Relaxed point defects in AgAlTeSe (I212121)

Each is one defect in a periodic cell, named by the atoms that it adds and removes. Nearby atoms may have rearranged, and its site needn't be the most stable one. Unless it was free, the lattice is the bulk crystal's, which may come from another functional.

Ag in place of one Al atom (Ag13Al11Se12Te12, charge -1, atomic moments summing to 0.7 μB), relaxed in r2SCAN+rVV10:
48
Lattice="-3.0391 -9.4222 -5.6911 3.0391 -9.4222 5.6911 -12.1563 0 0" pbc="T T T"
Ag -9.025 -7.848 -4.614
Al -12.136 -11.019 -4.368
Al -6.06 -11.04 -4.354
Ag -3.016 -7.814 -4.362
Te -10.649 -9.404 -2.982
Te -13.566 -12.607 -2.868
Te -4.711 -9.39 -2.859
Te -7.567 -6.243 -2.937
Te -7.503 -12.575 -2.837
Te -13.528 -6.264 -2.795
Al -12.123 -7.97 -1.369
Al -6.136 -7.756 -1.371
Al -12.147 -14.131 -1.307
Al -6.036 -14.097 -1.299
Ag -3.042 -10.971 -1.346
Ag -9.106 -10.933 -1.287
Ag -3.141 -4.698 -1.332
Ag -9.188 -4.762 -1.246
Se -1.383 -9.334 -0.127
Se -4.699 -6.429 -0.11
Se -7.601 -15.418 -0.011
Se -10.575 -12.833 -0.033
Se -4.565 -12.721 0.022
Se -7.582 -9.146 0.005
Se -10.653 -6.608 0.005
Se -1.517 -2.965 0.017
Se -7.63 -2.933 -0.019
Se -4.514 -0.344 -0.03
Se -1.491 -15.398 0.063
Se -10.689 -0.296 0.074
Ag 0.152 -10.967 1.189
Ag -3.019 -7.857 1.231
Ag -6.107 -4.718 1.247
Al -9.095 -14.138 1.336
Al -3.051 -14.066 1.321
Ag -0.015 -4.811 1.317
Ag -6.025 -10.891 1.373
Al -9.11 -7.873 1.35
Te -1.616 -12.47 2.774
Te -7.693 -12.532 2.852
Te -10.539 -9.401 2.916
Te -7.702 -6.291 2.873
Te -4.479 -9.334 3.003
Te -1.616 -6.304 2.972
Al -9.145 -11.019 4.403
Al -3.078 -11.009 4.362
Ag -6.178 -7.863 4.549
Ag 0.004 -7.811 4.542

Al in place of one Se atom (Ag12Al13Se11Te12, charge +3), relaxed in r2SCAN+rVV10:
48
Lattice="-3.0391 -9.4222 -5.6911 3.0391 -9.4222 5.6911 -12.1563 0 0" pbc="T T T"
Ag -8.871 -7.974 -4.576
Al -12.093 -11.069 -4.432
Ag -2.773 -7.871 -4.437
Al -6.025 -11.129 -4.303
Te -4.695 -9.309 -2.976
Te -10.757 -9.343 -2.928
Te -7.542 -12.669 -2.79
Te -7.554 -6.287 -2.839
Te -13.502 -6.18 -2.823
Te -13.484 -12.232 -2.52
Al -13.026 -14.671 -1.985
Ag -9.464 -4.667 -1.665
Ag -8.861 -10.665 -1.514
Al -6.083 -14.247 -1.304
Al -12.222 -7.859 -1.287
Al -6.056 -7.803 -1.336
Ag -3.469 -10.906 -1.182
Ag -2.993 -4.644 -1.146
Se -7.753 -3.05 -0.182
Se -1.664 -9.169 -0.077
Se -7.558 -15.669 -0.047
Se -1.553 -15.671 0.029
Se -4.557 -12.958 -0.005
Se -10.638 -6.531 -0.006
Se -4.562 -6.479 -0.004
Se -4.554 -0.538 -0.012
Se -10.636 -0.373 -0.005
Al -10.546 -11.656 0.122
Se -7.456 -9.173 0.066
Se -1.367 -3.047 0.17
Ag -6.121 -4.636 1.141
Ag -5.644 -10.905 1.168
Al -3.028 -14.249 1.287
Al -9.045 -7.85 1.273
Al -3.063 -7.801 1.324
Ag -0.285 -10.66 1.516
Ag 0.346 -4.661 1.65
Al -8.227 -14.691 1.982
Te -7.8 -12.233 2.498
Te -1.573 -12.68 2.787
Te -1.56 -6.287 2.819
Te -7.762 -6.181 2.814
Te -10.508 -9.35 2.907
Te -4.416 -9.313 2.964
Al -3.092 -11.133 4.294
Al -9.176 -11.071 4.426
Ag -6.336 -7.876 4.425
Ag -0.24 -7.97 4.551

Al in place of one Se atom (Ag12Al13Se11Te12, charge -1), relaxed in r2SCAN+rVV10:
48
Lattice="-3.0391 -9.4222 -5.6911 3.0391 -9.4222 5.6911 -12.1563 0 0" pbc="T T T"
Al -12.099 -11.024 -4.436
Ag -8.843 -7.822 -4.442
Ag -2.998 -7.824 -4.421
Al -6.147 -11.038 -4.252
Te -13.591 -12.614 -3.01
Te -10.721 -9.335 -3.013
Te -4.67 -9.406 -2.848
Te -13.536 -6.28 -2.818
Te -7.457 -6.176 -2.748
Te -7.66 -12.412 -2.562
Ag -3.025 -11.076 -1.364
Al -12.196 -7.942 -1.363
Ag -3.122 -4.65 -1.403
Al -12.281 -14.187 -1.317
Al -6.126 -14.134 -1.306
Al -6.065 -7.826 -1.296
Ag -9.165 -4.745 -1.054
Ag -9.552 -10.757 -0.907
Se -7.47 -15.581 0.028
Se -1.645 -15.582 -0.034
Al -10.634 -12.84 -0.002
Se -4.557 -12.843 -0.003
Se -7.534 -9.204 0.013
Se -1.581 -9.204 -0.018
Se -10.635 -6.712 -0.005
Se -4.556 -6.473 -0.004
Se -7.479 -2.909 -0.042
Se -1.63 -2.908 0.038
Se -4.555 -0.357 -0.005
Se -10.635 -0.284 -0.002
Ag 0.442 -10.754 0.894
Ag 0.056 -4.746 1.047
Al -8.986 -14.185 1.313
Al -2.988 -14.135 1.302
Al -3.047 -7.825 1.292
Ag -6.085 -11.071 1.355
Al -9.075 -7.941 1.357
Ag -5.985 -4.652 1.397
Te -1.451 -12.412 2.556
Te -1.656 -6.171 2.741
Te -4.441 -9.405 2.844
Te -7.729 -6.282 2.812
Te -7.671 -12.613 3.003
Te -10.547 -9.336 3.004
Al -2.964 -11.039 4.246
Al -9.168 -11.024 4.43
Ag -6.118 -7.825 4.413
Ag -0.269 -7.821 4.427

Al in place of one Se atom (Ag12Al13Se11Te12, charge -3), relaxed in r2SCAN+rVV10:
48
Lattice="-3.0391 -9.4222 -5.6911 3.0391 -9.4222 5.6911 -12.1563 0 0" pbc="T T T"
Al -6.05 -11.076 -4.395
Al -12.155 -11.047 -4.302
Ag -9.172 -7.967 -4.29
Ag -3.014 -7.566 -4.299
Te -13.667 -12.666 -2.944
Te -4.644 -9.391 -2.926
Te -13.23 -6.289 -2.883
Te -7.543 -6.274 -2.781
Te -7.507 -12.429 -2.707
Te -10.646 -9.677 -2.698
Ag -3.031 -4.859 -1.605
Al -6.071 -14.161 -1.377
Ag -3.089 -11.056 -1.347
Al -12.237 -8.078 -1.334
Al -6.097 -7.892 -1.33
Al -12.237 -14.138 -1.222
Ag -9.294 -4.816 -1.115
Ag -9.474 -11.544 -0.605
Se -1.567 -2.904 -0.166
Se -1.744 -15.598 -0.065
Se -7.605 -9.265 -0.079
Se -4.567 -6.523 -0.06
Se -7.462 -15.488 0.022
Se -4.575 -12.857 0.005
Se -10.659 -6.787 0.022
Se -7.644 -2.966 0.029
Se -4.647 -0.378 0.04
Se -1.625 -9.298 0.09
Se -10.625 -0.244 0.131
Al -11.246 -12.909 0.675
Al -8.993 -13.772 0.939
Ag 0.104 -4.689 0.92
Ag 0.554 -10.518 1.082
Al -3.05 -14.168 1.339
Ag -6.036 -10.948 1.305
Al -8.992 -7.9 1.342
Al -3.079 -7.844 1.306
Ag -5.943 -4.636 1.335
Te -1.601 -6.179 2.659
Te -1.633 -12.482 2.753
Te -7.698 -6.193 2.812
Te -7.605 -12.547 2.91
Te -4.487 -9.339 2.925
Te -10.404 -9.168 3.139
Al -3.131 -11.09 4.362
Al -9.029 -10.982 4.397
Ag -0.406 -7.871 4.457
Ag -6.179 -7.754 4.515

Al in place of one Se atom (Ag12Al13Se11Te12, charge +2, atomic moments summing to 0.5 μB), loosely relaxed in r2SCAN+rVV10:
48
Lattice="-3.0391 -9.4222 -5.6911 3.0391 -9.4222 5.6911 -12.1563 0 0" pbc="T T T"
Ag -8.984 -7.778 -4.675
Al -12.034 -10.992 -4.461
Ag -2.792 -7.812 -4.444
Al -6.071 -11.085 -4.328
Te -10.72 -9.27 -2.97
Te -4.678 -9.315 -3.008
Te -7.482 -6.265 -2.897
Te -7.567 -12.583 -2.781
Te -13.517 -6.151 -2.85
Te -13.404 -12.184 -2.546
Al -13.002 -14.636 -2.042
Ag -9.397 -4.84 -1.484
Ag -9.204 -10.877 -1.359
Al -6.067 -7.839 -1.377
Al -6.1 -14.197 -1.344
Al -12.275 -7.861 -1.33
Ag -3.409 -10.902 -1.231
Ag -3.037 -4.663 -1.175
Se -7.701 -15.489 -0.151
Se -7.744 -3.014 -0.224
Se -7.549 -9.208 -0.052
Se -1.576 -15.633 -0.045
Se -4.589 -12.901 -0.012
Se -1.624 -9.207 -0.038
Se -4.589 -6.516 -0.022
Se -4.623 -0.478 0.004
Se -10.637 -0.335 0.001
Se -10.736 -6.589 0.098
Se -1.41 -3.027 0.164
Al -9.967 -11.888 0.821
Ag -6.071 -4.582 1.121
Al -3.011 -14.187 1.238
Ag -5.841 -10.935 1.246
Al -9.052 -7.882 1.247
Ag -0.051 -10.821 1.305
Al -3.059 -7.816 1.294
Ag 0.344 -4.572 1.707
Al -7.949 -15.061 2.183
Te -7.9 -12.336 2.558
Te -1.538 -12.62 2.73
Te -7.754 -6.182 2.731
Te -1.588 -6.245 2.782
Te -10.519 -9.358 2.921
Te -4.448 -9.32 2.911
Al -3.077 -11.098 4.245
Ag -6.345 -7.862 4.385
Al -9.182 -11.032 4.465
Ag -0.318 -7.939 4.524

Al in place of one Se atom (Ag12Al13Se11Te12, charge -2, atomic moments summing to 0.3 μB), relaxed in r2SCAN+rVV10:
48
Lattice="-3.0391 -9.4222 -5.6911 3.0391 -9.4222 5.6911 -12.1563 0 0" pbc="T T T"
Al -12.151 -11.036 -4.385
Ag -8.839 -7.853 -4.438
Ag -2.995 -7.781 -4.407
Al -6.107 -11.102 -4.263
Te -13.644 -12.62 -2.963
Te -10.74 -9.351 -2.998
Te -4.68 -9.402 -2.861
Te -13.518 -6.299 -2.77
Te -7.482 -6.19 -2.723
Te -7.631 -12.43 -2.593
Ag -3.143 -4.695 -1.382
Al -12.273 -14.159 -1.267
Al -6.149 -14.154 -1.293
Ag -3.076 -11.057 -1.33
Al -12.229 -8.001 -1.328
Al -6.084 -7.851 -1.285
Ag -9.25 -4.782 -1.052
Ag -9.549 -10.804 -0.926
Se -1.677 -15.592 -0.029
Se -4.567 -12.875 0.015
Al -10.678 -12.814 0.028
Se -1.595 -9.259 0.048
Se -7.542 -9.242 0.014
Se -10.654 -6.771 0.019
Se -4.575 -6.509 0.025
Se -7.571 -2.95 0.008
Se -1.59 -2.939 0.01
Se -4.586 -0.429 0.032
Se -10.646 -0.279 0.017
Se -7.478 -15.589 0.07
Ag 0.475 -10.755 0.996
Ag 0.069 -4.781 1.062
Al -9.058 -14.164 1.29
Al -2.99 -14.146 1.339
Al -3.067 -7.861 1.327
Ag -6.053 -11.074 1.363
Al -9.073 -7.981 1.376
Ag -6.007 -4.661 1.407
Te -1.5 -12.426 2.635
Te -7.776 -6.274 2.808
Te -1.667 -6.198 2.761
Te -4.467 -9.408 2.904
Te -7.681 -12.617 2.975
Te 1.604 -9.305 3.074
Al -3.035 -11.109 4.302
Al -9.148 -11.029 4.419
Ag -6.151 -7.773 4.431
Ag -0.353 -7.847 4.517

Al in place of one Se atom (Ag12Al13Se11Te12, charge +4, atomic moments summing to 0.6 μB), relaxed in r2SCAN+rVV10:
48
Lattice="-3.0391 -9.4222 -5.6911 3.0391 -9.4222 5.6911 -12.1563 0 0" pbc="T T T"
Ag -8.985 -8.04 -4.637
Al -12.094 -11.079 -4.461
Ag -2.805 -7.802 -4.457
Al -6.083 -11.121 -4.282
Te -4.714 -9.288 -3.016
Te -7.576 -6.326 -2.962
Te -10.761 -9.399 -2.921
Te -7.598 -12.649 -2.751
Te -13.464 -6.167 -2.848
Te -1.373 -12.204 -2.574
Al -13.022 -14.615 -2.025
Ag -9.372 -4.785 -1.592
Ag -9.038 -10.779 -1.366
Al -6.076 -7.794 -1.385
Al -6.076 -14.23 -1.333
Al -12.256 -7.898 -1.323
Ag -3.464 -10.853 -1.209
Ag -3.009 -4.701 -1.177
Se -7.757 -3.062 -0.227
Se -1.589 -15.685 -0.052
Se -7.574 -15.629 -0.065
Se -1.663 -9.187 -0.06
Se -4.58 -0.559 -0.053
Se -4.578 -12.908 -0.034
Se -7.5 -9.163 0.026
Se -10.695 -6.54 -0.015
Se -4.601 -6.487 -0.021
Se -10.638 -0.322 0.008
Se -1.441 -3.055 0.171
Al -9.857 -11.423 0.931
Ag -5.705 -10.87 1.133
Ag -6.107 -4.616 1.126
Al -3.036 -14.222 1.218
Al -9.021 -7.772 1.228
Al -3.087 -7.809 1.301
Ag -0.207 -10.764 1.382
Ag 0.302 -4.639 1.636
Al -8.086 -14.824 2.074
Te -7.785 -12.243 2.588
Te -1.542 -12.707 2.727
Te -1.578 -6.295 2.793
Te -7.757 -6.155 2.805
Te -10.498 -9.363 2.863
Te -4.438 -9.324 2.94
Al -3.089 -11.158 4.22
Ag -6.316 -7.858 4.407
Al -9.2 -11.047 4.538
Ag -0.298 -7.971 4.565

Al in place of one Te atom (Ag12Al13Se12Te11, charge +1), relaxed in r2SCAN+rVV10:
48
Lattice="-3.0391 -9.4222 -5.6911 3.0391 -9.4222 5.6911 -12.1563 0 0" pbc="T T T"
Al -11.907 -10.951 -4.56
Ag -9.187 -8 -4.535
Ag -3.07 -7.766 -4.423
Al -6.11 -11.023 -4.348
Te -4.675 -9.433 -2.863
Te -7.605 -6.393 -2.903
Te -7.634 -12.512 -2.815
Te -13.355 -12.338 -2.78
Al -10.696 -9.433 -2.819
Te -13.406 -6.471 -2.799
Ag -2.998 -4.86 -1.363
Al -12.156 -14.113 -1.303
Al -6.175 -14.133 -1.297
Ag -3.089 -11.015 -1.252
Al -6.111 -7.877 -1.345
Ag -9.269 -4.876 -1.318
Ag -9.165 -10.914 -1.126
Al -11.933 -7.912 -1.084
Se -7.602 -3.046 -0.198
Se -1.574 -15.461 -0.062
Se -7.649 -15.517 0.028
Se -4.635 -12.812 0
Se -1.521 -9.182 0.027
Se -7.683 -9.106 0.025
Se -4.59 -6.559 -0.028
Se -1.606 -2.938 -0.022
Se -4.631 -0.342 -0.025
Se -10.638 -12.817 0.065
Se -10.678 -0.304 0.077
Se -10.689 -6.404 0.286
Ag -6.077 -4.724 1.212
Al -3.119 -14.184 1.268
Ag -0.026 -10.973 1.307
Ag -6.127 -10.932 1.262
Al -3.034 -7.834 1.313
Al -9.123 -14.166 1.397
Al -9.135 -7.788 1.461
Ag 0.005 -4.408 1.489
Te -1.613 -12.689 2.783
Te -4.446 -9.417 2.837
Te -1.668 -6.19 2.828
Te -7.709 -12.547 2.856
Te -10.559 -9.424 2.912
Te -7.644 -6.251 2.911
Al -3.047 -11.102 4.255
Al -9.145 -11.021 4.417
Ag -0.143 -7.874 4.405
Ag -6.165 -7.973 4.455

Al in place of one Te atom (Ag12Al13Se12Te11, charge +3), loosely relaxed in r2SCAN+rVV10:
48
Lattice="-3.0391 -9.4222 -5.6911 3.0391 -9.4222 5.6911 -12.1563 0 0" pbc="T T T"
Ag -3.047 -7.919 -4.499
Al -6.167 -11.026 -4.415
Ag -8.991 -7.869 -4.312
Te -13.467 -6.474 -2.958
Te -4.771 -9.387 -2.949
Te -7.585 -12.547 -2.827
Te -13.52 -12.386 -2.687
Te -7.619 -6.145 -2.647
Al -9.487 -8.356 -1.824
Al -6.098 -14.2 -1.423
Ag -9.346 -11.02 -1.361
Ag -2.896 -4.821 -1.41
Al -12.186 -14.181 -1.302
Ag -3.281 -10.883 -1.257
Al -12.104 -7.936 -1.321
Al -6.048 -7.827 -1.332
Ag -9.126 -4.213 -1.096
Se -4.58 -12.891 -0.1
Se -1.441 -9.307 -0.068
Se -7.768 -9.124 -0.082
Se -4.459 -6.596 -0.086
Se -10.56 -6.505 -0.065
Se -1.605 -2.907 -0.059
Se -10.677 -0.326 -0.121
Se -7.499 -15.566 0.005
Se -1.556 -15.51 0.004
Se -10.644 -12.881 0.021
Se -4.66 -0.237 -0.008
Se -7.354 -2.819 0.261
Al -9.524 -2.166 0.777
Al -3.085 -14.158 1.239
Al -2.931 -7.911 1.24
Al -9.058 -14.231 1.268
Ag -0.093 -11.169 1.324
Ag -5.971 -11.134 1.284
Ag -5.909 -4.936 1.318
Ag 0.133 -4.449 1.288
Al -9.207 -7.824 1.473
Te -4.489 -9.394 2.746
Te -1.568 -6.202 2.664
Te -7.794 -12.525 2.794
Te 1.425 -9.403 2.825
Te -1.709 -12.708 2.902
Te -7.695 -6.306 2.886
Al -9.28 -10.956 4.285
Al -3.095 -10.971 4.277
Ag -6.054 -7.87 4.444
Ag -0.175 -7.774 4.43

Al in place of one Te atom (Ag12Al13Se12Te11, charge -1), relaxed in r2SCAN+rVV10:
48
Lattice="-3.0391 -9.4222 -5.6911 3.0391 -9.4222 5.6911 -12.1563 0 0" pbc="T T T"
Al -12.049 -10.797 -4.54
Al -6.051 -11.1 -4.377
Ag -3.027 -7.864 -4.398
Ag -8.506 -9.13 -3.478
Te -7.614 -6.444 -2.968
Te -13.497 -12.363 -2.855
Te -7.497 -12.627 -2.817
Al -10.898 -9.481 -2.752
Te -4.717 -9.429 -2.845
Te -13.633 -6.202 -2.835
Al -12.189 -14.019 -1.369
Ag -9.151 -10.789 -1.425
Ag -9.208 -4.836 -1.379
Al -12.184 -7.869 -1.332
Al -6.131 -7.829 -1.301
Ag -3.107 -4.629 -1.265
Al -6.153 -14.214 -1.245
Ag -3.093 -10.973 -1.237
Se -7.684 -2.956 -0.157
Se -10.594 -12.702 -0.104
Se -4.447 -0.376 -0.115
Se -10.74 -0.234 -0.106
Se -1.482 -15.395 0
Se -4.596 -12.845 -0.011
Se -1.645 -9.096 0.03
Se -4.609 -6.488 -0.003
Se -1.469 -2.955 0.012
Se -7.537 -9.144 0.134
Se -10.707 -6.487 0.074
Se -7.564 -15.51 0.195
Ag -0.105 -11.008 1.162
Ag -6.163 -4.647 1.235
Al -3.116 -14.207 1.296
Al -9.169 -14.105 1.275
Al -9.161 -7.826 1.324
Ag -5.985 -11.007 1.358
Al -3.113 -7.803 1.365
Ag 0.075 -4.649 1.43
Te -7.749 -12.554 2.813
Te -1.703 -12.592 2.771
Te -10.621 -9.447 2.773
Te -1.645 -6.27 2.886
Te -7.76 -6.237 2.856
Te -4.497 -9.339 2.952
Al -9.187 -10.993 4.306
Al -3.077 -11.04 4.338
Ag 0.073 -7.787 4.413
Ag -6.126 -7.706 4.526

Al in place of one Te atom (Ag12Al13Se12Te11, charge -3), loosely relaxed in r2SCAN+rVV10:
48
Lattice="-3.0391 -9.4222 -5.6911 3.0391 -9.4222 5.6911 -12.1563 0 0" pbc="T T T"
Al -6.041 -10.941 -4.354
Ag -2.896 -7.848 -4.423
Ag -9.173 -7.906 -4.141
Al -11.923 -10.853 -3.97
Te -7.334 -12.557 -2.753
Te -4.618 -9.377 -2.799
Te -7.41 -6.187 -2.824
Te -13.609 -12.592 -2.738
Te -13.573 -6.306 -2.689
Al -10.401 -9.374 -2.622
Ag -9.927 -11.817 -2.155
Ag -3.175 -4.616 -1.366
Al -12.282 -14.282 -1.275
Al -12.116 -8.093 -1.32
Al -6.034 -7.756 -1.277
Ag -9.182 -4.722 -1.26
Al -6.029 -14.187 -1.204
Ag -3.014 -10.961 -1.132
Ag -10.871 -10.186 -0.14
Se -7.599 -9.098 -0.12
Se -1.623 -15.604 0.037
Se -7.564 -15.543 0.047
Se -10.733 -6.443 0.039
Se -7.664 -2.867 -0.048
Se -1.542 -2.859 -0.025
Se -4.578 -0.285 0.029
Se -10.765 -13.092 0.122
Se -4.571 -12.821 0.118
Se -4.628 -6.371 0.098
Se -10.644 -0.385 0.114
Se -1.656 -9.098 0.168
Al -9.16 -7.823 1.197
Ag -6.165 -10.843 1.265
Ag -0.055 -4.639 1.331
Al -9.133 -14.288 1.371
Al -2.928 -14.064 1.39
Al -3.156 -7.781 1.388
Ag -6.205 -4.495 1.432
Te -1.467 -12.301 2.642
Te -10.526 -9.544 2.64
Te -7.726 -12.577 2.786
Te -7.755 -6.326 2.847
Te -1.621 -6.305 2.914
Te -4.522 -9.38 2.953
Al -3.027 -11.061 4.35
Al -9.099 -10.966 4.347
Ag 0.008 -8.052 4.305
Ag -6.261 -7.895 4.563

Al in place of one Te atom (Ag12Al13Se12Te11, charge +2, atomic moments summing to 0.5 μB), loosely relaxed in r2SCAN+rVV10:
48
Lattice="-3.0391 -9.4222 -5.6911 3.0391 -9.4222 5.6911 -12.1563 0 0" pbc="T T T"
Al -6.133 -11.001 -4.459
Ag -3.016 -7.853 -4.458
Ag -8.958 -7.967 -4.312
Te -4.772 -9.366 -2.951
Te -7.53 -12.601 -2.908
Te -13.396 -6.512 -2.863
Te -7.631 -6.119 -2.755
Te -13.429 -12.249 -2.571
Al -9.687 -9.038 -2.105
Al -6.089 -14.216 -1.391
Al -6.111 -7.765 -1.405
Ag -2.935 -4.856 -1.433
Al -12.175 -14.157 -1.272
Ag -3.338 -10.862 -1.185
Al -11.953 -7.945 -1.19
Ag -9.154 -4.365 -1.094
Ag -8.835 -11.355 -0.917
Se -4.62 -12.864 -0.051
Se -1.52 -9.21 -0.052
Se -7.827 -9.007 -0.125
Se -4.528 -6.567 -0.085
Se -1.585 -2.908 -0.111
Se -10.698 -0.371 -0.081
Se -4.615 -0.263 -0.111
Se -7.505 -15.59 0.012
Se -1.562 -15.494 0.001
Se -10.655 -12.901 0.14
Se -10.675 -6.31 0.093
Se -7.413 -2.845 0.193
Al -9.663 -2.339 0.703
Ag -6.113 -10.957 1.113
Al -9.049 -14.28 1.331
Al -3.081 -14.138 1.273
Ag -0.115 -11.022 1.28
Al -2.977 -7.841 1.268
Ag -6.023 -4.913 1.281
Ag 0.231 -4.231 1.313
Al -9.247 -7.692 1.416
Te -1.553 -6.131 2.647
Te -4.505 -9.397 2.737
Te -1.648 -12.651 2.848
Te -7.736 -12.505 2.753
Te 1.48 -9.361 2.78
Te -7.695 -6.302 2.937
Al -3.106 -11.003 4.24
Al -9.252 -10.947 4.238
Ag -0.147 -7.756 4.355
Ag -6.076 -7.923 4.477

Al in place of one Te atom (Ag12Al13Se12Te11, charge -2, atomic moments summing to 0.4 μB), relaxed in r2SCAN+rVV10:
48
Lattice="-3.0391 -9.4222 -5.6911 3.0391 -9.4222 5.6911 -12.1563 0 0" pbc="T T T"
Al -6.061 -10.913 -4.356
Ag -2.886 -7.844 -4.399
Al -11.829 -11.009 -4.156
Ag -9.358 -7.93 -4.194
Te -7.463 -6.28 -2.9
Te -13.557 -12.556 -2.756
Te -4.611 -9.375 -2.797
Te -7.368 -12.467 -2.7
Te -13.493 -6.351 -2.678
Al -10.542 -9.423 -2.614
Ag -10.03 -11.877 -2.159
Ag -3.141 -4.679 -1.41
Al -12.275 -14.269 -1.258
Al -6.067 -7.776 -1.291
Ag -9.182 -4.786 -1.348
Al -6.043 -14.142 -1.211
Ag -2.974 -10.925 -1.138
Al -12.001 -7.952 -1.133
Ag -10.894 -10.216 -0.1
Se -7.675 -9.103 -0.147
Se -7.598 -2.968 -0.129
Se -1.587 -2.838 -0.051
Se -1.617 -15.618 0.025
Se -7.598 -15.495 0.018
Se -4.639 -0.264 0.048
Se -4.546 -12.797 0.088
Se -4.642 -6.386 0.069
Se -10.597 -0.407 0.14
Se -10.798 -13.063 0.18
Se -1.594 -9.074 0.182
Se -10.678 -6.36 0.175
Ag -6.17 -10.831 1.216
Al -9.106 -7.794 1.282
Al -9.125 -14.255 1.391
Al -2.961 -14.099 1.369
Al -3.147 -7.769 1.365
Ag -0.142 -4.533 1.401
Ag -6.122 -4.512 1.459
Te -1.47 -12.363 2.628
Te -10.511 -9.52 2.684
Te -7.702 -12.553 2.788
Te -4.505 -9.395 2.908
Te -7.689 -6.301 2.904
Te -1.653 -6.275 2.911
Al -2.998 -11.062 4.299
Ag -0.038 -8.04 4.317
Al -9.079 -10.977 4.37
Ag -6.213 -7.943 4.563

Al in place of one Ag atom (Ag11Al13Se12Te12, charge +2), loosely relaxed in r2SCAN+rVV10:
48
Lattice="-3.0391 -9.4222 -5.6911 3.0391 -9.4222 5.6911 -12.1563 0 0" pbc="T T T"
Se -13.821 -9.537 -5.615
Al -6.079 -11.025 -4.451
Ag -9.092 -7.852 -4.459
Al -3.021 -7.851 -4.366
Al -12.192 -10.969 -4.274
Te -4.621 -9.35 -2.917
Te -13.609 -6.332 -2.895
Te -13.606 -12.599 -2.808
Te -7.44 -12.507 -2.815
Te -10.726 -9.398 -2.846
Te -7.52 -6.284 -2.831
Al -12.073 -14.168 -1.377
Al -6.045 -14.138 -1.325
Ag -9.125 -10.974 -1.259
Ag -3.052 -10.969 -1.267
Al -12.168 -7.926 -1.28
Al -6.078 -7.776 -1.279
Ag -3.08 -4.72 -1.281
Ag -9.128 -4.689 -1.24
Se -7.58 -15.435 0.009
Se -4.466 -12.876 -0.012
Se -10.653 -12.809 -0.015
Se -7.539 -9.193 -0.015
Se -1.569 -9.179 0.019
Se -10.648 -6.553 -0.042
Se -4.545 -6.506 0.038
Se -1.503 -2.919 -0.029
Se -7.681 -2.829 0.02
Se -4.568 -0.269 -0.015
Se -1.369 -15.618 0.073
Ag -6.03 -11.065 1.246
Ag -0.007 -10.979 1.243
Ag 0.027 -4.736 1.238
Al -9.106 -14.097 1.264
Al -9.09 -7.859 1.264
Ag -6.047 -4.597 1.255
Al -3.005 -14.178 1.393
Al -3.059 -7.854 1.375
Te -1.618 -12.545 2.845
Te -10.559 -9.377 2.798
Te -7.648 -6.279 2.767
Te -1.599 -6.279 2.844
Te -7.724 -12.561 2.861
Te -4.507 -9.428 2.865
Al -9.203 -10.97 4.308
Al -3.083 -10.994 4.371
Ag -0.034 -7.863 4.436
Ag -6.073 -7.799 4.439

Al in place of one Ag atom (Ag11Al13Se12Te12, charge +1, atomic moments summing to 0.5 μB), relaxed in r2SCAN+rVV10:
48
Lattice="-3.0391 -9.4222 -5.6911 3.0391 -9.4222 5.6911 -12.1563 0 0" pbc="T T T"
Al -3.033 -7.856 -4.702
Al -6.052 -10.992 -4.416
Ag -9.109 -7.841 -4.436
Al -12.083 -11.097 -4.307
Te -4.583 -9.304 -2.96
Te -13.649 -6.397 -2.943
Te -13.596 -12.598 -2.819
Te -7.452 -12.501 -2.825
Te -10.719 -9.434 -2.846
Te -7.516 -6.25 -2.847
Al -12.147 -14.143 -1.319
Al -6.075 -14.119 -1.317
Ag -3.046 -10.938 -1.313
Al -12.182 -7.925 -1.315
Al -6.054 -7.776 -1.33
Ag -3.06 -4.752 -1.32
Ag -9.109 -10.974 -1.232
Ag -9.139 -4.706 -1.237
Se -7.604 -15.453 -0.013
Se -10.644 -12.815 -0.003
Se -4.59 -12.738 -0.016
Se -1.549 -9.188 0.032
Se -7.559 -9.134 -0.031
Se -10.675 -6.561 -0.027
Se -4.522 -6.535 0.027
Se -7.552 -2.937 0.009
Se -1.528 -2.926 -0.032
Se -4.54 -0.236 0.003
Se -1.541 -15.393 0.102
Se -10.62 -0.345 0.081
Al -9.136 -14.151 1.284
Ag -6.122 -10.968 1.291
Ag 0.03 -10.967 1.267
Al -9.104 -7.837 1.293
Ag -5.998 -4.694 1.295
Ag -0.004 -4.732 1.251
Al -3.114 -14.018 1.371
Al -3.045 -7.867 1.388
Te -7.729 -12.605 2.846
Te -7.687 -6.271 2.835
Te -1.609 -12.521 2.855
Te -10.511 -9.398 2.851
Te -4.493 -9.423 2.901
Te -1.605 -6.284 2.881
Al -9.136 -11.021 4.352
Al -3.033 -10.982 4.395
Ag -6.152 -7.863 4.478
Ag 0.05 -7.824 4.465
